Relaxed structures from a DFT study of Mn on Ga's site at the threading mixed (a+c) dislocation in GaN (P63mc)

They can include metastable forms and reference structures, such as a clean host or a free molecule. Learned potentials proposed many of the starting structures, and made any amorphous part.

The defect in the dipole's cell (Ga335MnN336, net moment 4 μB), relaxed in r2SCAN:
672
Lattice="19.2073 -19.3712 2.4399 18.9034 19.3712 -3.2153 0 0 10.3674" pbc="T T T"
N 16.952 12 -1.869
N 21.712 9.215 -1.77
N 20.169 11.986 -1.757
N 23.338 11.994 -1.791
N 15.473 14.855 -1.817
N 18.726 14.771 -1.663
Ga 13.677 10.169 -1.554
N 21.921 14.762 -1.638
Ga 28.062 7.432 -1.488
N 17.45 17.576 -1.453
Ga 26.458 10.155 -1.364
N 20.627 17.536 -1.437
Ga 16.893 10.122 -1.276
Ga 15.336 12.955 -1.322
Ga 24.921 7.424 -1.187
Ga 23.303 10.158 -1.174
Ga 24.941 12.911 -1.184
Ga 26.638 4.722 -1.102
Ga 18.55 7.352 -1.137
Ga 21.762 7.388 -1.078
Ga 20.116 10.134 -1.147
Ga 18.573 12.901 -1.131
Ga 21.775 12.906 -1.089
Ga 17.153 15.703 -1.007
Ga 20.341 4.614 -0.904
Ga 23.522 4.647 -0.925
Ga 20.359 15.672 -0.942
Ga 28.584 2.091 -0.782
Ga 32.194 1.279 -0.66
Ga 25.46 1.913 -0.68
Ga 19.082 18.453 -0.721
Ga 35.332 0.979 -0.648
Ga 19.144 1.823 -0.616
Ga 22.304 1.866 -0.621
Ga 30.312 -0.51 -0.504
N 32.536 4.768 -0.427
Ga 21.061 -0.928 -0.288
Ga 24.222 -0.889 -0.313
Ga 27.362 -0.808 -0.328
N 7.078 4.641 -0.284
Ga 34.145 3.804 -0.156
Ga 12.85 0.538 -0.124
N 10.351 4.576 -0.114
N 8.86 7.397 -0.065
Ga 26.214 -3.633 0.027
Ga 9.881 0.84 0.03
Ga 3.565 0.918 0.044
Ga 6.73 0.911 0.036
N 31.309 -4.386 0.114
N 10.522 10.209 0.097
Ga 29.487 -3.553 0.24
N 12.118 7.326 0.218
Ga 16.793 -3.801 0.318
Ga 5.441 3.695 0.258
Ga 8.652 3.664 0.328
N 13.713 4.411 0.402
N 29.698 4.723 0.366
N 13.721 10.183 0.419
Ga 7.209 6.469 0.45
N 28.012 7.438 0.451
Ga 11.925 3.576 0.556
Ga 10.427 6.414 0.638
N 15.33 7.285 0.592
N 26.417 10.17 0.58
N 15.373 12.973 0.645
Ga 31.273 -6.285 0.721
N 12.201 -4.774 0.724
N 16.917 10.125 0.69
Ga 15.397 -6.589 0.831
Mn 31.249 3.756 0.756
N 26.629 4.684 0.839
N 18.568 7.332 0.827
N 24.906 7.412 0.759
N 20.117 10.135 0.811
N 23.284 10.163 0.776
N 18.573 12.918 0.829
N 24.898 12.94 0.765
N 10.641 -7.441 0.885
N 17.134 4.505 0.933
Ga 29.646 6.56 0.905
N 21.767 7.373 0.877
Ga 12.081 9.207 0.864
N 21.752 12.926 0.864
N 33.475 -1.629 0.988
N 23.539 4.62 1.027
Ga 13.672 6.29 1.016
N 17.132 15.729 0.954
N 20.324 15.703 1.014
N 20.371 4.581 1.056
Ga 28.031 9.253 1.066
Ga 13.693 12.059 1.068
N 7.552 -7.394 1.239
Ga 13.844 -4.067 1.185
Ga 33.122 -3.52 1.237
N 28.622 1.992 1.168
Ga 15.276 9.176 1.188
N 19.042 18.493 1.232
Ga 12.274 -6.587 1.334
N 9.224 -4.668 1.267
N 35.339 1.038 1.315
N 32.178 1.45 1.286
N 19.171 1.779 1.343
N 22.334 1.833 1.336
N 25.491 1.872 1.279
Ga 26.52 6.528 1.335
Ga 24.885 9.246 1.349
Ga 16.932 11.984 1.347
N 30.296 -0.534 1.427
N 16.014 1.634 1.358
Ga 28.232 3.83 1.443
Ga 16.954 6.402 1.407
Ga 18.511 9.201 1.405
Ga 23.342 11.99 1.442
Ga 15.448 14.804 1.393
Ga 10.695 -9.244 1.505
N 6.159 -4.611 1.495
Ga 23.38 6.479 1.53
Ga 21.72 9.225 1.459
Ga 20.158 11.977 1.468
N 11.202 -1.987 1.563
N 24.248 -0.926 1.642
N 27.379 -0.857 1.623
Ga 15.617 3.506 1.596
Ga 20.194 6.451 1.555
Ga 18.702 14.746 1.558
Ga 21.902 14.745 1.591
N 8.057 -1.852 1.681
N 14.766 -1.365 1.707
N 17.907 -1.059 1.728
N 21.086 -0.967 1.669
Ga 35.143 -0.847 1.732
Ga 25.156 3.734 1.699
Ga 9.164 -6.507 1.781
Ga 10.829 -3.825 1.848
N 4.894 -1.834 1.756
N 12.833 0.567 1.805
Ga 18.818 3.652 1.752
Ga 22.007 3.699 1.779
N 34.111 3.888 1.792
Ga 17.429 17.537 1.773
Ga 20.601 17.512 1.79
N 23.035 -3.713 1.949
Ga 32.113 -0.552 1.866
N 19.876 -3.752 2.023
N 26.244 -3.676 1.989
N 3.59 0.942 2
N 6.755 0.938 1.99
N 9.896 0.881 1.981
Ga 27.135 1.027 2.005
Ga 30.29 1.41 2.03
N 23.067 -14.725 2.117
Ga 7.765 -3.711 2.133
Ga 17.673 0.827 2.11
Ga 20.808 0.909 2.086
Ga 23.967 0.949 2.057
Ga 33.842 2.036 2.109
N 19.897 -14.721 2.181
N 24.826 -11.969 2.249
N 21.623 -6.488 2.189
N 24.817 -6.46 2.172
N 29.512 -3.562 2.187
N 5.466 3.719 2.216
N 21.628 -11.981 2.264
N 23.268 -9.226 2.259
N 26.487 -9.198 2.318
N 28.058 -6.399 2.323
N 16.771 -3.883 2.256
Ga 4.63 -3.694 2.251
Ga 14.654 0.576 2.253
N 8.683 3.698 2.291
N 16.782 -14.655 2.366
N 18.471 -11.968 2.422
N 20.091 -9.247 2.356
N 18.472 -6.54 2.372
Ga 19.559 -1.886 2.444
Ga 22.72 -1.842 2.39
Ga 25.883 -1.795 2.386
Ga 29.049 -1.674 2.36
Ga 12.881 -1.404 2.407
Ga 9.705 -1.005 2.384
Ga 6.519 -0.932 2.448
N 7.231 6.488 2.411
Ga 19.605 -18.451 2.513
Ga 16.394 -2.037 2.535
Ga 3.346 -0.924 2.483
N 11.958 3.596 2.515
N 16.932 -9.259 2.615
N 30.983 3.805 2.574
N 10.463 6.431 2.604
Ga 21.472 -15.684 2.716
N 15.319 -11.942 2.742
N 31.34 -6.289 2.7
Ga 21.493 -4.624 2.692
Ga 24.67 -4.586 2.67
Ga 11.563 1.699 2.714
Ga 2.04 1.847 2.724
Ga 5.21 1.85 2.706
Ga 8.383 1.817 2.722
Ga 18.33 -15.675 2.824
Ga 23.22 -12.908 2.847
Ga 23.237 -7.372 2.843
N 15.338 -6.56 2.77
Ga 27.929 -4.497 2.797
Ga 32.621 4.722 2.832
N 29.535 6.55 2.843
N 12.117 9.2 2.837
Ga 20.057 -12.919 2.932
Ga 21.695 -10.154 2.934
Ga 24.873 -10.126 2.909
Ga 20.088 -7.411 2.949
Ga 26.442 -7.327 2.9
Ga 18.389 -4.685 2.859
Ga 7.097 4.613 2.938
Ga 28.084 -10.112 3.034
N 13.782 -9.239 3.008
N 13.726 -3.78 3.002
N 13.735 6.3 2.995
N 27.967 9.243 3.009
N 13.716 12.069 3.042
Ga 18.548 -10.163 3.112
Ga 29.678 -7.271 3.137
Ga 10.358 4.532 3.098
Ga 16.928 -12.882 3.161
N 12.201 -11.895 3.202
Ga 16.965 -7.443 3.232
N 33.114 -3.523 3.19
Ga 8.849 7.38 3.151
N 15.307 9.174 3.16
N 12.212 -6.529 3.273
Ga 15.317 -4.722 3.328
N 26.449 6.487 3.28
N 24.852 9.231 3.296
Ga 10.488 10.196 3.308
N 16.953 11.997 3.314
Ga 15.405 -10.154 3.44
N 10.637 -9.211 3.445
Ga 31.36 -4.422 3.352
N 28.083 3.74 3.376
N 16.979 6.381 3.373
Ga 12.079 7.3 3.428
N 18.524 9.196 3.367
N 21.711 9.215 3.413
N 20.169 11.985 3.426
N 23.337 11.994 3.393
N 15.477 14.845 3.365
N 15.542 3.521 3.531
N 20.181 6.427 3.512
N 23.339 6.447 3.481
N 18.727 14.769 3.521
N 21.921 14.762 3.545
Ga 13.805 -12.855 3.569
N 25.069 3.679 3.646
Ga 13.757 4.42 3.641
Ga 29.66 4.776 3.565
Ga 13.677 10.167 3.63
Ga 13.838 -7.447 3.668
N 9.104 -6.466 3.724
N 35.108 -0.811 3.682
N 18.77 3.621 3.71
N 21.949 3.655 3.733
Ga 28.041 7.455 3.698
N 20.629 17.535 3.746
N 17.452 17.571 3.731
N 10.734 -3.74 3.784
N 32.085 -0.549 3.795
Ga 15.295 7.292 3.802
Ga 26.451 10.163 3.819
Ga 12.267 -10.115 3.871
Ga 16.893 10.12 3.907
Ga 15.338 12.95 3.861
Ga 12.348 -4.729 3.97
N 20.755 0.86 4.04
N 23.906 0.894 4.013
N 27.084 0.972 3.964
N 30.272 1.351 3.966
Ga 18.548 7.352 4.046
Ga 24.914 7.425 3.996
Ga 20.115 10.134 4.037
Ga 23.3 10.158 4.009
Ga 24.939 12.914 4
Ga 10.707 -7.421 4.129
N 7.699 -3.662 4.079
N 17.624 0.788 4.059
N 33.834 2.097 4.053
Ga 17.086 4.556 4.146
Ga 26.613 4.717 4.088
Ga 21.759 7.389 4.106
Ga 18.573 12.9 4.053
Ga 21.775 12.907 4.094
N 4.58 -3.656 4.203
Ga 33.462 -1.718 4.203
N 14.618 0.549 4.186
Ga 17.154 15.699 4.177
Ga 20.359 15.671 4.241
N 22.669 -1.893 4.344
N 25.835 -1.85 4.341
N 28.976 -1.76 4.313
N 12.826 -1.328 4.343
N 9.646 -0.953 4.344
Ga 20.338 4.614 4.279
Ga 23.511 4.647 4.259
N 19.508 -1.939 4.399
N 3.296 -0.884 4.437
N 6.462 -0.886 4.404
Ga 28.58 2.099 4.414
N 19.622 -18.418 4.47
Ga 7.58 -7.395 4.478
Ga 9.254 -4.694 4.51
N 16.391 -2.113 4.486
Ga 35.331 0.98 4.538
Ga 25.457 1.912 4.506
Ga 19.082 18.452 4.462
N 21.445 -4.664 4.644
N 24.643 -4.62 4.63
Ga 32.194 1.275 4.555
Ga 15.989 1.711 4.58
Ga 19.143 1.823 4.568
Ga 22.302 1.865 4.563
N 21.487 -15.66 4.669
Ga 6.153 -4.627 4.729
Ga 30.311 -0.509 4.698
N 11.5 1.782 4.672
N 1.995 1.887 4.678
N 5.167 1.889 4.661
N 8.344 1.865 4.679
N 18.329 -15.638 4.774
N 23.23 -12.892 4.802
N 23.219 -7.387 4.798
N 18.314 -4.74 4.804
N 27.92 -4.547 4.768
Ga 11.149 -2.073 4.796
N 32.557 4.789 4.777
N 20.052 -12.901 4.882
N 21.682 -10.151 4.885
N 24.88 -10.123 4.867
N 20.045 -7.429 4.896
N 26.447 -7.343 4.863
Ga 8.026 -1.885 4.908
Ga 14.736 -1.284 4.945
Ga 17.886 -0.998 4.949
Ga 21.061 -0.928 4.896
Ga 24.222 -0.891 4.871
Ga 27.361 -0.811 4.856
N 7.078 4.641 4.9
N 28.109 -10.112 5
Ga 4.866 -1.856 4.983
Ga 34.162 3.796 5.032
N 16.905 -12.854 5.103
N 18.516 -10.16 5.056
N 29.715 -7.287 5.11
Ga 12.85 0.537 5.059
N 10.351 4.576 5.07
N 8.86 7.397 5.119
Ga 18.085 -17.501 5.229
N 16.901 -7.468 5.175
Ga 23.011 -3.68 5.176
Ga 26.214 -3.634 5.211
Ga 9.881 0.84 5.213
Ga 3.565 0.918 5.228
Ga 6.731 0.91 5.219
Ga 23.101 -14.752 5.346
N 15.202 -4.811 5.266
N 31.31 -4.39 5.299
Ga 19.863 -3.712 5.256
N 10.522 10.21 5.28
Ga 19.944 -14.755 5.415
N 15.356 -10.153 5.381
Ga 21.623 -6.463 5.421
Ga 24.8 -6.433 5.398
Ga 29.49 -3.554 5.427
Ga 5.441 3.695 5.442
N 12.118 7.326 5.402
N 13.751 -12.82 5.518
Ga 21.657 -11.992 5.497
Ga 24.836 -11.978 5.474
Ga 23.274 -9.216 5.488
Ga 26.473 -9.192 5.54
Ga 28.022 -6.379 5.542
Ga 16.793 -3.8 5.502
Ga 8.652 3.664 5.512
N 29.547 4.81 5.49
Ga 16.839 -14.699 5.604
Ga 20.118 -9.239 5.592
N 13.764 -7.476 5.609
Ga 18.495 -6.51 5.612
N 13.713 4.411 5.585
Ga 7.209 6.469 5.634
N 27.986 7.47 5.64
N 13.721 10.183 5.603
Ga 18.521 -11.986 5.661
Ga 11.925 3.576 5.74
N 12.199 -10.129 5.811
Ga 10.427 6.414 5.821
N 15.329 7.285 5.775
N 26.408 10.182 5.764
N 15.373 12.972 5.83
Ga 16.982 -9.266 5.854
Ga 31.273 -6.288 5.906
N 12.201 -4.771 5.908
Ga 31.194 4.088 5.885
N 24.895 7.417 5.942
N 16.917 10.125 5.874
N 24.895 12.945 5.949
Ga 15.393 -11.968 5.975
Ga 15.398 -6.587 6.015
N 26.602 4.69 6.03
N 18.567 7.332 6.01
Ga 12.081 9.207 6.048
N 20.116 10.135 5.995
N 23.28 10.166 5.96
N 18.572 12.917 6.013
N 21.75 12.928 6.048
N 10.64 -7.435 6.069
N 17.132 4.505 6.117
Ga 29.613 6.61 6.103
N 21.763 7.375 6.061
N 17.132 15.727 6.138
N 33.477 -1.653 6.165
N 20.367 4.581 6.24
N 23.528 4.622 6.211
Ga 13.672 6.29 6.2
N 20.324 15.703 6.198
Ga 13.842 -9.267 6.252
Ga 28.02 9.275 6.257
Ga 13.693 12.059 6.252
Ga 12.265 -11.922 6.447
N 7.549 -7.389 6.421
Ga 13.844 -4.065 6.368
Ga 33.126 -3.532 6.418
N 28.64 2.025 6.363
Ga 15.276 9.176 6.372
N 19.042 18.493 6.416
Ga 12.274 -6.584 6.517
N 9.224 -4.666 6.45
N 35.357 1.028 6.495
N 32.238 1.333 6.491
N 16.014 1.634 6.541
N 19.171 1.779 6.527
N 22.335 1.833 6.52
N 25.495 1.875 6.464
Ga 26.505 6.536 6.519
Ga 24.88 9.25 6.534
Ga 16.932 11.984 6.531
N 30.291 -0.528 6.618
Ga 28.211 3.857 6.642
Ga 16.953 6.402 6.591
Ga 18.51 9.201 6.589
Ga 21.718 9.226 6.643
Ga 23.34 11.992 6.626
Ga 15.448 14.803 6.577
Ga 10.69 -9.237 6.687
N 6.158 -4.609 6.678
N 11.202 -1.986 6.747
Ga 20.192 6.452 6.739
Ga 23.374 6.48 6.715
Ga 20.157 11.978 6.652
Ga 18.702 14.746 6.742
N 24.247 -0.926 6.826
N 27.377 -0.854 6.804
Ga 15.616 3.506 6.78
Ga 21.902 14.746 6.775
N 8.057 -1.851 6.865
N 4.894 -1.833 6.939
N 14.766 -1.365 6.891
N 17.907 -1.059 6.911
N 21.086 -0.967 6.853
Ga 35.14 -0.854 6.91
Ga 18.816 3.652 6.936
Ga 25.142 3.734 6.884
Ga 9.162 -6.504 6.964
Ga 10.829 -3.824 7.032
N 12.833 0.567 6.989
Ga 22.002 3.698 6.964
N 34.149 3.868 6.963
Ga 17.429 17.536 6.954
Ga 20.601 17.512 6.973
N 23.036 -3.713 7.133
Ga 32.11 -0.578 7.053
N 18.042 -17.456 7.182
N 19.876 -3.751 7.207
N 26.244 -3.674 7.173
N 3.592 0.942 7.183
N 6.756 0.939 7.174
N 9.896 0.881 7.165
Ga 23.971 0.949 7.24
Ga 27.156 1.033 7.179
Ga 30.362 1.497 7.207
N 23.067 -14.725 7.301
Ga 7.765 -3.709 7.316
Ga 17.673 0.827 7.294
Ga 20.809 0.909 7.27
Ga 33.851 2.019 7.285
N 19.898 -14.721 7.364
N 21.629 -11.98 7.448
N 24.827 -11.969 7.432
N 23.269 -9.225 7.442
N 21.624 -6.488 7.373
N 24.818 -6.46 7.356
N 16.772 -3.883 7.439
Ga 4.629 -3.693 7.435
N 29.514 -3.56 7.374
Ga 14.655 0.576 7.437
N 5.468 3.719 7.4
N 16.781 -14.651 7.546
N 20.093 -9.246 7.539
N 26.487 -9.197 7.502
N 28.058 -6.398 7.507
Ga 29.051 -1.666 7.54
N 8.684 3.699 7.475
N 18.473 -11.967 7.605
N 18.474 -6.538 7.555
Ga 19.558 -1.886 7.628
Ga 22.72 -1.841 7.574
Ga 25.884 -1.791 7.569
Ga 12.88 -1.404 7.591
Ga 9.705 -1.004 7.568
Ga 6.519 -0.932 7.631
N 7.232 6.488 7.594
Ga 19.604 -18.45 7.697
Ga 16.394 -2.036 7.719
Ga 3.346 -0.925 7.666
N 11.959 3.596 7.698
N 31.091 3.721 7.69
N 16.936 -9.255 7.797
N 10.464 6.431 7.788
Ga 21.472 -15.684 7.899
N 15.332 -11.932 7.919
N 31.34 -6.289 7.884
Ga 21.494 -4.624 7.875
Ga 24.671 -4.584 7.853
Ga 11.563 1.699 7.898
Ga 2.043 1.847 7.908
Ga 5.211 1.85 7.89
Ga 8.384 1.817 7.906
Ga 18.332 -15.673 8.006
Ga 23.221 -12.908 8.031
Ga 23.238 -7.372 8.027
N 15.339 -6.559 7.954
Ga 18.389 -4.685 8.043
Ga 27.929 -4.496 7.98
Ga 32.692 4.686 8.034
N 29.564 6.505 8.044
N 12.117 9.2 8.021
Ga 20.059 -12.919 8.116
Ga 21.696 -10.154 8.118
Ga 24.874 -10.126 8.093
Ga 20.088 -7.411 8.133
Ga 26.443 -7.327 8.083
Ga 7.098 4.614 8.122
Ga 28.084 -10.112 8.218
N 13.785 -9.238 8.193
N 13.726 -3.779 8.186
N 13.735 6.3 8.178
N 27.976 9.229 8.198
N 13.716 12.072 8.226
Ga 16.934 -12.882 8.346
Ga 18.55 -10.162 8.295
Ga 29.678 -7.27 8.32
Ga 10.358 4.532 8.282
Ga 8.85 7.38 8.335
N 15.307 9.175 8.344
N 12.195 -11.89 8.388
Ga 16.967 -7.44 8.416
N 33.114 -3.526 8.375
N 12.213 -6.527 8.457
Ga 15.317 -4.721 8.512
Ga 31.357 -4.42 8.533
N 26.456 6.488 8.461
N 24.854 9.23 8.48
Ga 10.489 10.197 8.492
Ga 15.412 -10.143 8.625
N 10.634 -9.205 8.628
N 28.146 3.772 8.587
N 16.98 6.381 8.557
Ga 12.079 7.301 8.612
N 18.524 9.197 8.551
N 15.543 3.521 8.715
N 20.183 6.427 8.696
N 23.344 6.448 8.666
Ga 13.828 -12.795 8.761
N 25.088 3.683 8.832
Ga 13.758 4.421 8.825
Ga 29.795 4.71 8.765
Ga 13.839 -7.444 8.852
N 9.103 -6.463 8.908
N 35.107 -0.814 8.863
N 18.773 3.622 8.894
N 21.956 3.656 8.918
N 10.734 -3.739 8.968
N 32.081 -0.562 8.992
Ga 15.296 7.293 8.986
Ga 12.265 -10.105 9.054
N 27.084 0.976 9.139
N 30.277 1.351 9.143
Ga 12.349 -4.728 9.154
N 17.624 0.788 9.243
N 20.755 0.86 9.223
N 23.908 0.897 9.196
N 33.843 2.09 9.233
Ga 10.707 -7.416 9.313
N 7.699 -3.66 9.262
Ga 17.087 4.557 9.33
N 4.579 -3.654 9.386
Ga 33.465 -1.721 9.387
N 14.618 0.549 9.37
N 22.669 -1.892 9.528
N 25.835 -1.847 9.525
N 28.973 -1.76 9.497
N 12.826 -1.327 9.527
N 9.646 -0.953 9.527
N 19.508 -1.939 9.582
N 3.296 -0.884 9.621
N 6.462 -0.885 9.587
N 19.628 -18.421 9.653
Ga 7.576 -7.387 9.663
Ga 9.253 -4.691 9.694
N 16.391 -2.114 9.67
N 21.444 -4.663 9.828
N 24.643 -4.619 9.813
Ga 15.989 1.711 9.764
N 5.167 1.89 9.845
N 21.493 -15.661 9.853
Ga 6.152 -4.624 9.914
N 11.5 1.782 9.856
N 1.995 1.887 9.862
N 8.344 1.865 9.863
N 18.343 -15.642 9.955
N 23.231 -12.891 9.986
N 23.219 -7.387 9.982
N 26.447 -7.342 10.047
N 18.314 -4.741 9.988
N 27.919 -4.547 9.951
Ga 11.149 -2.073 9.98
N 20.054 -12.901 10.066
N 21.682 -10.151 10.069
N 24.88 -10.122 10.05
N 20.045 -7.429 10.08
Ga 8.025 -1.884 10.091
Ga 14.736 -1.284 10.128
Ga 17.886 -0.998 10.133
N 18.517 -10.161 10.24
N 28.109 -10.112 10.184
Ga 4.866 -1.855 10.167
N 16.908 -12.859 10.288
N 29.715 -7.286 10.294
Ga 18.092 -17.505 10.412
N 16.9 -7.471 10.359
N 15.202 -4.813 10.45
Ga 19.863 -3.712 10.44
Ga 23.011 -3.679 10.359
Ga 23.103 -14.752 10.53
Ga 19.951 -14.756 10.599
N 15.357 -10.16 10.566
Ga 21.623 -6.463 10.605
Ga 24.8 -6.432 10.582
N 13.761 -12.841 10.693
Ga 21.658 -11.991 10.681
Ga 24.837 -11.978 10.658
Ga 23.274 -9.216 10.672
Ga 26.473 -9.192 10.724
Ga 28.021 -6.378 10.725
Ga 16.857 -14.706 10.789
Ga 18.523 -11.987 10.845
Ga 20.118 -9.239 10.776
N 13.764 -7.48 10.792
Ga 18.495 -6.511 10.796
N 12.202 -10.14 10.993
Ga 16.982 -9.269 11.04
Ga 15.396 -11.975 11.169
Ga 13.843 -9.271 11.436
Ga 12.282 -11.935 11.633
N 18.044 -17.458 12.366
